Relaxed structures from a DFT study of C on Si's site at the stacking fault on (001) in TiSi2 (Fddd)

They can include metastable forms and reference structures, such as a clean host or a free molecule. Learned potentials proposed many of the starting structures, and made any amorphous part.

A guest at one site (CSi71Ti36), relaxed in r2SCAN:
108
Lattice="7.1151 4.1322 0 -7.1573 4.1322 0 -1.1788 -2.0661 25.6527" pbc="T T T"
Si 1.165 0.673 1.02
Ti -1.194 2.064 1.022
Ti 3.563 2.063 1.024
Si -3.555 3.455 1.019
Si 1.203 3.456 1.019
Si 5.961 3.454 1.019
Si -1.235 4.804 1.019
Si 3.522 4.803 1.02
Ti 1.164 6.196 1.024
Si 0.032 1.405 3.157
Si -2.403 2.755 3.156
Si 2.354 2.754 3.157
Ti -4.766 4.145 3.151
Ti -0.009 4.144 3.151
Ti 4.749 4.146 3.152
Si -2.369 5.537 3.154
Si 2.389 5.538 3.156
Si -0.046 6.888 3.156
Ti 0.019 0.02 5.292
Si -2.345 1.408 5.288
Si 2.416 1.41 5.286
Si -4.782 2.758 5.288
Si -0.023 2.761 5.289
Si 4.734 2.761 5.284
Ti -2.381 4.152 5.29
Ti 2.376 4.152 5.286
Si 0.017 5.54 5.282
Si -1.205 0.712 7.428
Ti -3.557 2.102 7.416
Ti 1.205 2.095 7.415
Si -5.896 3.496 7.432
Si -1.145 3.493 7.425
Si 3.615 3.494 7.414
Si -3.603 4.838 7.427
Si 1.151 4.839 7.419
Ti -1.193 6.232 7.402
Si 1.209 0.72 9.601
Ti -1.167 2.111 9.584
Ti 3.591 2.112 9.562
Si -3.536 3.49 9.59
Si 1.241 3.483 9.557
Si 6.005 3.478 9.552
Si -1.22 4.866 9.554
Si 3.542 4.859 9.567
Ti 1.196 6.229 9.57
Si 0.036 1.384 11.715
Si -7.118 2.858 11.704
Si -2.374 2.868 11.724
Si 2.38 2.878 11.716
Ti 4.776 4.148 11.691
Ti 0.025 4.185 11.678
Si -2.317 5.52 11.662
Si 2.424 5.524 11.732
Ti -4.697 4.242 11.856
Si -1.156 3.453 13.842
Si 3.585 3.5 13.846
Si -1.212 0.771 13.86
Ti 1.21 2.043 13.862
Ti -3.59 2.23 13.906
Si -5.989 3.339 13.919
Si 1.152 4.9 13.859
Ti -1.183 6.246 13.865
C -4.351 4.515 14.048
Si 2.442 1.283 15.897
Ti -2.496 4.095 15.92
Ti -0.075 -0.046 16.017
Si -2.386 1.348 15.989
Si -0.078 2.711 15.988
Si 4.653 2.672 15.972
Ti 2.323 4.071 15.986
Si -0.038 5.457 16.005
Si -4.881 2.662 16.087
Ti -2.393 -0.046 18.131
Si 0.023 1.358 18.137
Si -2.444 2.713 18.123
Si 2.299 2.688 18.141
Ti -4.798 4.105 18.141
Si -2.38 5.47 18.121
Si -4.744 1.332 18.163
Si -7.209 2.688 18.153
Ti -0.029 4.091 18.152
Si -1.17 -0.7 20.272
Si -3.596 0.642 20.275
Si 1.15 0.648 20.278
Ti -5.97 2.033 20.283
Ti -1.21 2.04 20.265
Ti 3.549 2.034 20.268
Si -3.573 3.426 20.264
Si 1.198 3.426 20.275
Si -1.248 4.778 20.273
Si -1.224 0.653 22.404
Ti -3.584 2.043 22.405
Ti 1.173 2.042 22.411
Si -5.944 3.436 22.407
Si -1.186 3.434 22.403
Si 3.568 3.43 22.406
Si -3.624 4.782 22.403
Si 1.131 4.779 22.411
Ti -1.225 6.175 22.406
Ti 0.001 -0.008 24.539
Si -2.358 1.385 24.539
Si 2.402 1.384 24.541
Si -4.794 2.733 24.541
Si -0.039 2.734 24.543
Si 4.721 2.732 24.54
Ti -2.398 4.124 24.537
Ti 2.36 4.123 24.54
Si -0.001 5.516 24.541

A guest at one site (CSi71Ti36), relaxed in r2SCAN:
108
Lattice="7.1151 4.1322 0 -7.1573 4.1322 0 -1.1788 -2.0661 25.6527" pbc="T T T"
Si 1.119 0.676 1.012
Ti -1.234 2.073 1.009
Ti 3.52 2.069 1.023
Si 5.92 3.443 0.98
Si -3.586 3.47 1.018
Si 1.159 3.47 1.012
Si -1.279 4.844 0.968
Si 3.49 4.813 1.021
Ti 1.131 6.214 1.009
Si -0.015 1.4 3.143
Si -2.448 2.746 3.147
Si 2.308 2.752 3.15
Ti -4.811 4.137 3.141
Ti -0.061 4.143 3.131
Ti 4.709 4.134 3.14
Si -2.41 5.53 3.143
Si 2.341 5.531 3.148
Si -0.093 6.879 3.139
Ti -0.016 0.006 5.277
Si -2.378 1.393 5.276
Si 2.38 1.394 5.276
Si -4.816 2.748 5.278
Si -0.059 2.749 5.274
Si 4.697 2.746 5.278
Ti -2.416 4.138 5.279
Ti 2.341 4.139 5.279
Si -0.018 5.525 5.273
Si -1.245 0.675 7.416
Ti -3.594 2.067 7.399
Ti 1.162 2.067 7.397
Si -5.941 3.461 7.415
Si -1.183 3.461 7.415
Si 3.576 3.46 7.415
Si -3.644 4.808 7.418
Si 1.112 4.807 7.416
Ti -1.237 6.199 7.399
Si 1.154 0.691 9.561
Ti -1.195 2.067 9.571
Ti 3.563 2.067 9.57
Si -3.547 3.439 9.558
Si 1.211 3.439 9.558
Si 5.968 3.439 9.559
Si -1.245 4.823 9.56
Si 3.513 4.824 9.561
Ti 1.163 6.199 9.568
Si 0.025 1.332 11.716
Si -2.406 2.804 11.715
Si 2.352 2.804 11.715
Ti -4.769 4.132 11.691
Ti -0.012 4.131 11.691
Ti 4.744 4.132 11.691
Si -2.374 5.464 11.717
Si 2.384 5.464 11.716
Si -0.048 6.935 11.714
Si -1.203 0.731 13.871
Ti -3.563 2.063 13.896
Ti 1.198 2.059 13.895
Si -5.925 3.388 13.871
Si -1.171 3.392 13.872
Si 3.586 3.389 13.874
Si -3.6 4.864 13.873
Si 1.159 4.86 13.871
Ti -1.205 6.197 13.896
Ti 0.017 -0.007 16.013
Si -2.333 1.373 16.028
Si 2.431 1.368 16.033
Si -4.785 2.761 16.029
Si -0.026 2.751 16.019
Si 4.724 2.754 16.031
Ti -2.379 4.132 16.024
Ti 2.378 4.124 16.025
Si 0.03 5.506 16.021
Ti -2.333 0.002 18.189
Si -4.683 1.393 18.166
Si 0.082 1.387 18.153
Si -7.154 2.73 18.163
Si -2.399 2.745 18.173
Si 2.384 2.722 18.195
Ti -4.732 4.127 18.206
Ti 0.03 4.121 18.164
Si -2.338 5.529 18.189
Si -1.131 -0.693 20.306
Si -3.559 0.692 20.308
Si 1.176 0.663 20.304
Ti -1.163 2.049 20.276
Ti -5.909 2.074 20.296
Si 1.238 3.448 20.297
Si -1.145 4.791 20.255
Ti 3.596 1.989 20.428
Si -3.541 3.519 20.392
C -3.324 4.646 22.13
Si -1.222 0.667 22.408
Ti -3.569 2.123 22.427
Ti 1.209 2.06 22.423
Si -5.98 3.444 22.426
Si -1.155 3.433 22.363
Si 3.553 3.509 22.439
Si 1.125 4.813 22.412
Ti -1.315 6.144 22.4
Ti -2.523 4.168 24.351
Ti -0.029 0.014 24.539
Si -2.392 1.395 24.532
Si -4.862 2.741 24.538
Si -0.077 2.75 24.529
Si 4.662 2.749 24.532
Ti 2.307 4.143 24.548
Si -0.057 5.541 24.523
Si 2.345 1.422 24.588

A guest at one site (CSi71Ti36), relaxed in r2SCAN:
108
Lattice="7.1151 4.1322 0 -7.1573 4.1322 0 -1.1788 -2.0661 25.6527" pbc="T T T"
Si 1.162 0.676 1.022
Ti -1.196 2.068 1.026
Ti 3.561 2.066 1.027
Si -3.557 3.458 1.025
Si 1.201 3.457 1.022
Si 5.957 3.457 1.024
Si -1.237 4.806 1.024
Si 3.522 4.806 1.023
Ti 1.162 6.2 1.022
Ti -4.78 4.129 3.15
Ti 4.737 4.13 3.149
Si 0.018 1.391 3.155
Si -2.416 2.739 3.153
Si 2.343 2.739 3.153
Ti -0.02 4.129 3.151
Si -2.382 5.52 3.154
Si 2.377 5.521 3.151
Si -0.059 6.871 3.151
Ti -0.002 -0.003 5.282
Si -2.361 1.385 5.279
Si 2.395 1.387 5.279
Si -4.801 2.739 5.278
Si -0.041 2.739 5.282
Si 4.714 2.738 5.276
Ti -2.399 4.128 5.282
Ti 2.355 4.131 5.277
Si -0.005 5.518 5.279
Si -1.231 0.67 7.418
Ti -3.585 2.055 7.394
Ti 1.175 2.06 7.402
Si -1.178 3.446 7.42
Si -5.932 3.451 7.412
Si 3.584 3.459 7.399
Si -3.627 4.795 7.406
Si 1.121 4.8 7.411
Ti -1.228 6.19 7.395
Ti 3.554 2.063 9.52
Si -3.566 3.428 9.536
Si 1.201 3.45 9.543
Si 5.968 3.424 9.549
Si 3.5 4.81 9.548
Si 1.142 0.683 9.553
Ti -1.208 2.058 9.581
Si -1.241 4.823 9.553
Ti 1.163 6.192 9.566
Si -2.385 5.446 11.638
Si 0.014 1.313 11.714
Si 2.325 2.712 11.67
Si -2.446 2.847 11.731
Ti -4.778 4.125 11.664
Ti -0.02 4.105 11.684
Ti 4.741 4.112 11.664
Si 2.371 5.45 11.693
Si -0.051 6.914 11.723
Si 3.464 3.433 13.662
Si 1.131 4.86 13.849
Si -1.224 0.725 13.855
Ti -3.58 1.991 13.884
Ti 1.17 2.076 13.887
Si -5.862 3.434 13.87
Si -1.255 3.416 13.855
Ti -1.274 6.18 13.896
C 3.63 2.094 14.968
Ti 0.007 -0.005 15.984
Si -2.339 1.374 16.005
Si -4.78 2.747 16.001
Si -0.06 2.787 16.003
Ti 2.402 4.092 15.98
Ti -2.442 4.207 15.979
Si 0.032 5.485 16.001
Si 2.276 1.367 16.1
Si 4.908 2.764 16.194
Si -4.708 1.394 18.143
Si 0.041 1.413 18.145
Si -2.422 2.765 18.133
Ti -2.363 0.033 18.203
Si -7.17 2.741 18.153
Si 2.359 2.749 18.17
Ti -4.763 4.137 18.172
Ti -0.006 4.141 18.174
Si -2.384 5.509 18.184
Si -1.14 -0.67 20.298
Si -3.599 0.679 20.303
Si 1.163 0.68 20.289
Ti -5.949 2.066 20.282
Ti -1.197 2.072 20.278
Ti 3.566 2.07 20.308
Si -3.543 3.466 20.29
Si 1.208 3.464 20.297
Si -1.225 4.806 20.305
Si -1.213 0.682 22.416
Ti -3.57 2.073 22.423
Ti 1.19 2.069 22.422
Si -5.93 3.46 22.414
Si -1.172 3.457 22.419
Si 3.586 3.463 22.429
Si -3.611 4.809 22.426
Si 1.146 4.81 22.418
Ti -1.213 6.203 22.425
Ti 0.005 0.001 24.543
Si -2.354 1.393 24.55
Si -4.791 2.742 24.55
Si -0.033 2.74 24.548
Ti -2.393 4.132 24.549
Si 0.003 5.525 24.549
Si 2.403 1.391 24.55
Si 4.725 2.742 24.55
Ti 2.362 4.133 24.55

A guest at one site (CSi71Ti36), relaxed in r2SCAN:
108
Lattice="7.1151 4.1322 0 -7.1573 4.1322 0 -1.1788 -2.0661 25.6527" pbc="T T T"
Si 1.165 0.688 1.016
Ti -1.195 2.08 1.019
Ti 3.564 2.078 1.022
Si -3.556 3.47 1.018
Si 1.202 3.469 1.018
Si 5.957 3.468 1.02
Si -1.237 4.819 1.017
Si 3.521 4.817 1.017
Ti 1.163 6.211 1.022
Ti -4.787 4.125 3.149
Si 0.013 1.386 3.155
Si -2.423 2.735 3.154
Si 2.335 2.734 3.153
Ti -0.028 4.124 3.15
Ti 4.729 4.125 3.151
Si -2.388 5.517 3.155
Si 2.37 5.518 3.155
Si -0.065 6.867 3.154
Ti -0.01 -0.011 5.287
Si -2.37 1.378 5.285
Si 2.388 1.378 5.285
Si -4.808 2.729 5.283
Si -0.05 2.73 5.284
Si 4.707 2.728 5.285
Ti -2.408 4.121 5.289
Ti 2.351 4.12 5.285
Si -0.012 5.508 5.286
Si -1.25 0.645 7.422
Ti -3.601 2.032 7.407
Ti 1.158 2.032 7.41
Si -5.943 3.431 7.422
Si -1.188 3.428 7.425
Si 3.571 3.428 7.425
Si -3.651 4.775 7.425
Si 1.11 4.774 7.418
Ti -1.241 6.169 7.409
Si 1.129 0.65 9.573
Ti -1.214 2.032 9.58
Ti 3.534 2.029 9.579
Si -3.575 3.4 9.563
Si 1.189 3.404 9.568
Si 5.931 3.412 9.564
Si -1.275 4.788 9.565
Si 3.491 4.784 9.566
Ti 1.137 6.159 9.564
Si -0.001 1.293 11.731
Si 2.296 2.746 11.733
Si -2.441 2.755 11.714
Ti -4.796 4.076 11.702
Ti -0.053 4.081 11.694
Ti 4.701 4.072 11.717
Si -2.416 5.402 11.709
Si 2.338 5.401 11.7
Si -0.104 6.868 11.692
Si -5.988 3.268 13.778
Si -1.223 0.676 13.873
Ti -3.584 1.968 13.862
Si -1.212 3.334 13.879
Si 3.519 3.297 13.897
Si 1.114 4.784 13.858
Ti -1.263 6.125 13.892
Ti 1.19 1.948 13.959
Si -3.715 4.836 13.964
C -4.676 4.678 15.802
Ti 0.139 0.057 15.974
Si -2.328 1.384 16.002
Si -4.837 2.666 15.954
Si -0.016 2.798 16.024
Si 4.776 2.805 16.021
Ti -2.44 4.135 16.012
Ti 2.367 4.17 16.017
Si 0.029 5.521 16.001
Ti -4.724 4.24 17.991
Si 0.075 1.449 18.128
Si -7.161 2.795 18.124
Si -2.399 2.772 18.136
Si -2.326 5.584 18.132
Ti -2.367 0.033 18.158
Si -4.691 1.451 18.154
Si 2.354 2.805 18.185
Ti 0.011 4.186 18.169
Si 1.202 0.707 20.248
Si -3.551 3.514 20.24
Si -1.123 -0.63 20.274
Si -3.569 0.721 20.285
Ti -5.942 2.102 20.278
Ti -1.167 2.104 20.262
Ti 3.593 2.103 20.284
Si 1.229 3.489 20.28
Si -1.221 4.843 20.279
Si -1.201 0.714 22.401
Ti -3.562 2.11 22.398
Ti 1.2 2.097 22.406
Si -5.919 3.497 22.401
Si -1.162 3.493 22.403
Si 3.591 3.497 22.411
Si -3.601 4.838 22.403
Si 1.158 4.841 22.409
Ti -1.201 6.233 22.405
Ti 0.007 0.017 24.535
Si -2.353 1.411 24.538
Si 2.408 1.411 24.543
Si -4.79 2.757 24.537
Si -0.032 2.757 24.539
Si 4.726 2.758 24.539
Ti -2.392 4.149 24.536
Ti 2.365 4.149 24.54
Si 0.006 5.543 24.542

A guest at one site (CSi71Ti36), relaxed in r2SCAN:
108
Lattice="7.1151 4.1322 0 -7.1573 4.1322 0 -1.1788 -2.0661 25.6527" pbc="T T T"
Si 1.167 0.701 1.009
Ti -1.188 2.092 1.016
Ti 3.57 2.092 1.015
Si -3.548 3.482 1.011
Si 1.208 3.482 1.012
Si 5.966 3.484 1.013
Si -1.23 4.83 1.011
Si 3.526 4.835 1.011
Ti 1.169 6.229 1.015
Si 0.021 1.402 3.149
Si -2.413 2.752 3.149
Si 2.345 2.752 3.148
Ti -4.777 4.142 3.145
Ti -0.019 4.142 3.145
Ti 4.738 4.143 3.145
Si 2.377 5.535 3.149
Si -0.055 6.884 3.149
Si -2.379 5.535 3.15
Ti 0.005 0.007 5.283
Si -2.357 1.395 5.281
Si 2.401 1.394 5.281
Si -4.794 2.748 5.281
Si -0.036 2.748 5.28
Si 4.72 2.748 5.279
Ti -2.395 4.14 5.284
Ti 2.362 4.139 5.283
Si 0.002 5.527 5.28
Si -1.233 0.665 7.422
Ti -3.582 2.056 7.405
Ti 1.175 2.056 7.404
Si -5.929 3.45 7.423
Si -1.17 3.45 7.422
Si 3.586 3.451 7.421
Si -3.635 4.796 7.42
Si 1.124 4.797 7.42
Ti -1.226 6.189 7.402
Si 1.147 0.677 9.567
Ti -1.2 2.053 9.577
Ti 3.556 2.053 9.573
Si -3.554 3.426 9.567
Si 1.205 3.424 9.561
Si 5.963 3.425 9.564
Si -1.252 4.811 9.561
Si 3.508 4.808 9.566
Ti 1.157 6.185 9.576
Si 0.008 1.298 11.729
Si -2.423 2.774 11.723
Si 2.333 2.774 11.714
Ti -4.79 4.104 11.703
Ti -0.029 4.102 11.69
Ti 4.735 4.106 11.705
Si -2.394 5.439 11.711
Si 2.366 5.442 11.72
Si -0.062 6.912 11.722
Si -1.196 0.683 13.917
Ti -3.586 2.036 13.902
Ti 1.177 2.037 13.9
Si -5.972 3.381 13.904
Si -1.184 3.353 13.865
Si 3.56 3.365 13.865
Si -3.622 4.833 13.872
Si 1.132 4.837 13.854
Ti -1.234 6.164 13.884
Si -2.365 1.349 16.027
Si 2.393 1.315 16.035
Si -4.827 2.706 16.029
Si -0.057 2.719 16.031
Si 4.672 2.707 16.017
Ti -2.392 4.104 16.007
Ti 2.345 4.081 15.998
Si 0.014 5.444 15.959
Ti -0.034 -0.127 16.201
Si -4.694 1.35 18.124
Si 2.329 2.726 18.15
Si -2.389 5.508 18.136
Ti -2.317 -0.013 18.158
Si 0.026 1.428 18.205
Si -2.438 2.746 18.156
Ti -4.878 4.08 18.187
Ti -0.008 4.161 18.16
C -0.041 -0.996 18.455
Ti -6.002 2.144 20.144
Si -1.101 -0.678 20.191
Si -3.563 0.712 20.264
Si 1.199 0.78 20.322
Ti -1.192 2.117 20.292
Ti 3.592 2.111 20.269
Si -3.554 3.498 20.264
Si 1.215 3.502 20.276
Si -1.237 4.842 20.266
Si -1.195 0.711 22.393
Ti -3.553 2.114 22.395
Ti 1.196 2.126 22.421
Si -5.921 3.492 22.375
Si -1.159 3.514 22.41
Si 3.597 3.504 22.398
Si -3.608 4.849 22.4
Si 1.155 4.872 22.369
Ti -1.203 6.249 22.381
Ti 0.012 0.029 24.522
Si -2.347 1.418 24.531
Si 2.411 1.423 24.538
Si -4.789 2.769 24.529
Si -0.035 2.774 24.541
Si 4.729 2.77 24.531
Ti -2.396 4.161 24.532
Ti 2.363 4.165 24.521
Si 0.006 5.558 24.525

A guest at one site (CSi71Ti36), relaxed in r2SCAN:
108
Lattice="7.1151 4.1322 0 -7.1573 4.1322 0 -1.1788 -2.0661 25.6527" pbc="T T T"
Si 1.167 0.721 1.01
Ti -1.187 2.128 1.028
Ti 3.572 2.121 0.987
Si -3.54 3.516 1.019
Si 1.217 3.507 1.007
Si 5.972 3.495 0.985
Si 3.535 4.843 1.001
Si -1.23 4.875 0.979
Ti 1.18 6.249 1.005
Si 0.026 1.426 3.146
Si 2.35 2.774 3.14
Ti -4.778 4.165 3.14
Ti -0.02 4.169 3.129
Ti 4.745 4.165 3.13
Si -2.379 5.561 3.133
Si 2.385 5.553 3.139
Si -0.054 6.904 3.138
Si -2.415 2.777 3.15
Ti 0.01 0.03 5.275
Si -2.353 1.417 5.272
Si 2.405 1.419 5.273
Si -4.791 2.769 5.272
Si -0.034 2.774 5.271
Si 4.723 2.772 5.269
Ti -2.391 4.166 5.275
Ti 2.366 4.163 5.276
Si 0.007 5.55 5.27
Si -1.229 0.689 7.411
Ti -3.579 2.081 7.394
Ti 1.178 2.081 7.394
Si -5.924 3.475 7.413
Si -1.167 3.475 7.412
Si 3.591 3.474 7.413
Si -3.629 4.821 7.412
Si 1.127 4.822 7.413
Ti -1.222 6.213 7.395
Si 1.153 0.702 9.554
Ti -1.196 2.077 9.566
Ti 3.562 2.078 9.566
Si 1.209 3.449 9.556
Si 5.967 3.449 9.555
Si -3.547 3.45 9.554
Si -1.246 4.834 9.556
Si 3.511 4.834 9.555
Ti 1.161 6.21 9.566
Si 0.014 1.33 11.712
Si -2.417 2.802 11.71
Si 2.34 2.802 11.712
Ti -4.781 4.129 11.684
Ti -0.023 4.13 11.688
Ti 4.734 4.13 11.687
Si -2.385 5.463 11.713
Si 2.371 5.462 11.711
Si -0.06 6.934 11.712
Si -1.219 0.724 13.866
Ti -3.58 2.059 13.89
Ti 1.177 2.059 13.892
Si -5.942 3.388 13.866
Si -1.188 3.387 13.868
Si 3.572 3.387 13.869
Si -3.621 4.861 13.864
Si 1.141 4.857 13.87
Ti -1.224 6.191 13.894
Ti -0.008 -0.019 16.013
Si -2.36 1.351 16.018
Si 2.405 1.363 16.024
Si -4.809 2.739 16.017
Si -0.056 2.742 16.022
Si 4.695 2.736 16.029
Ti -2.409 4.12 16.013
Ti 2.35 4.103 16.023
Si -0.001 5.486 16.024
Si -2.437 2.725 18.149
Ti -2.376 -0.019 18.185
Si -4.732 1.363 18.161
Si 0.03 1.377 18.154
Si -7.207 2.714 18.161
Si 2.345 2.697 18.207
Ti -4.794 4.11 18.171
Ti -0.029 4.112 18.185
Si -2.397 5.516 18.196
Si -3.557 3.407 20.244
Si -1.172 -0.721 20.31
Si 1.126 0.634 20.294
Si -3.607 0.653 20.305
Ti -5.957 2.048 20.289
Ti -1.216 2.03 20.28
Si 1.186 3.438 20.302
Si -1.258 4.769 20.302
Ti 3.529 1.949 20.492
Si -1.219 0.672 22.416
Ti -3.57 2.11 22.411
Ti 1.23 2.062 22.408
Si -5.973 3.444 22.4
Si -1.151 3.427 22.39
Si 1.13 4.82 22.421
Ti -1.316 6.156 22.437
Si 3.567 3.511 22.466
C 3.545 1.02 22.683
Si 2.463 1.389 24.436
Ti -2.448 4.214 24.406
Ti 0.027 0.049 24.532
Si -2.349 1.441 24.537
Si -4.804 2.774 24.529
Si -0.012 2.778 24.526
Si -0.004 5.569 24.528
Si 4.744 2.842 24.58
Ti 2.359 4.185 24.552

A guest at one site (CSi71Ti36), relaxed in r2SCAN:
108
Lattice="7.1151 4.1322 0 -7.1573 4.1322 0 -1.1788 -2.0661 25.6527" pbc="T T T"
Ti 3.59 2.184 0.828
Si 1.174 0.725 0.997
Ti -1.197 2.091 1.016
Si -3.547 3.489 1.002
Si 1.219 3.504 1.005
Si 5.991 3.506 1.012
Si -1.225 4.83 1.005
Ti 1.176 6.242 1.027
Si 3.519 4.861 1.06
Si 0.036 1.421 3.142
Si -2.408 2.774 3.142
Si 2.37 2.757 3.109
Ti -4.778 4.156 3.133
Ti -0.01 4.157 3.133
Ti 4.753 4.159 3.146
Si -2.394 5.569 3.098
Si -0.056 6.894 3.148
Si 2.384 5.543 3.151
Ti 0.009 0.023 5.271
Si -2.356 1.415 5.273
Si 2.408 1.414 5.263
Si -4.789 2.768 5.272
Si -0.033 2.767 5.268
Si 4.723 2.762 5.266
Ti -2.392 4.165 5.261
Ti 2.367 4.15 5.271
Si 0.007 5.543 5.271
Si -1.229 0.684 7.409
Ti -3.578 2.076 7.392
Ti 1.18 2.076 7.39
Si -5.924 3.471 7.411
Si -1.168 3.471 7.406
Si 3.594 3.471 7.411
Si -3.63 4.815 7.406
Si 1.129 4.816 7.409
Ti -1.22 6.208 7.391
Si 1.155 0.698 9.551
Ti -1.195 2.073 9.561
Ti 3.563 2.073 9.563
Si -3.547 3.446 9.551
Si 1.21 3.444 9.551
Si 5.968 3.445 9.552
Si -1.245 4.83 9.551
Si 3.512 4.829 9.551
Ti 1.163 6.205 9.563
Si 0.016 1.326 11.708
Si -2.416 2.797 11.708
Si 2.341 2.798 11.707
Ti -4.78 4.125 11.682
Ti -0.022 4.125 11.683
Ti 4.735 4.125 11.682
Si -2.384 5.459 11.708
Si 2.373 5.458 11.709
Si -0.059 6.931 11.708
Si -1.218 0.722 13.863
Ti -3.58 2.055 13.889
Ti 1.178 2.055 13.889
Si -5.943 3.382 13.864
Si -1.185 3.381 13.864
Si 3.573 3.383 13.863
Si -3.618 4.855 13.863
Si 1.14 4.854 13.864
Ti -1.221 6.187 13.889
Ti -0.009 -0.025 16.01
Si -2.356 1.354 16.019
Si 2.403 1.35 16.022
Si -4.813 2.736 16.02
Si -0.058 2.736 16.022
Si 4.701 2.733 16.019
Ti -2.408 4.107 16.008
Ti 2.35 4.104 16.009
Si 0.001 5.48 16.021
Ti -2.377 -0.027 18.176
Si -4.726 1.361 18.153
Si 0.028 1.366 18.165
Si -7.196 2.71 18.156
Si -2.439 2.715 18.165
Si 2.325 2.707 18.171
Ti -4.784 4.106 18.187
Ti -0.02 4.101 18.189
Si -2.376 5.498 18.163
Si -1.164 -0.716 20.296
Si -3.615 0.624 20.287
Si 1.146 0.646 20.322
Ti -5.968 2.01 20.277
Ti -1.219 2.021 20.302
Ti 3.545 2.016 20.32
Si -3.574 3.426 20.306
Si 1.19 3.393 20.328
Si -1.259 4.766 20.3
Si -1.212 0.636 22.43
Ti -3.578 2.019 22.407
Si -5.965 3.362 22.377
Si -1.21 3.426 22.433
Si 3.583 3.429 22.43
Si 1.132 4.763 22.421
Ti -1.245 6.156 22.428
Si -3.678 4.816 22.522
Ti 1.231 1.99 22.554
C 2.402 1.042 24.27
Ti 0.098 0.047 24.523
Si -2.346 1.385 24.537
Si -4.786 2.699 24.493
Ti 2.352 4.098 24.547
Si 0.003 5.533 24.542
Si -0.068 2.778 24.568
Si 4.749 2.758 24.557
Ti -2.448 4.143 24.552
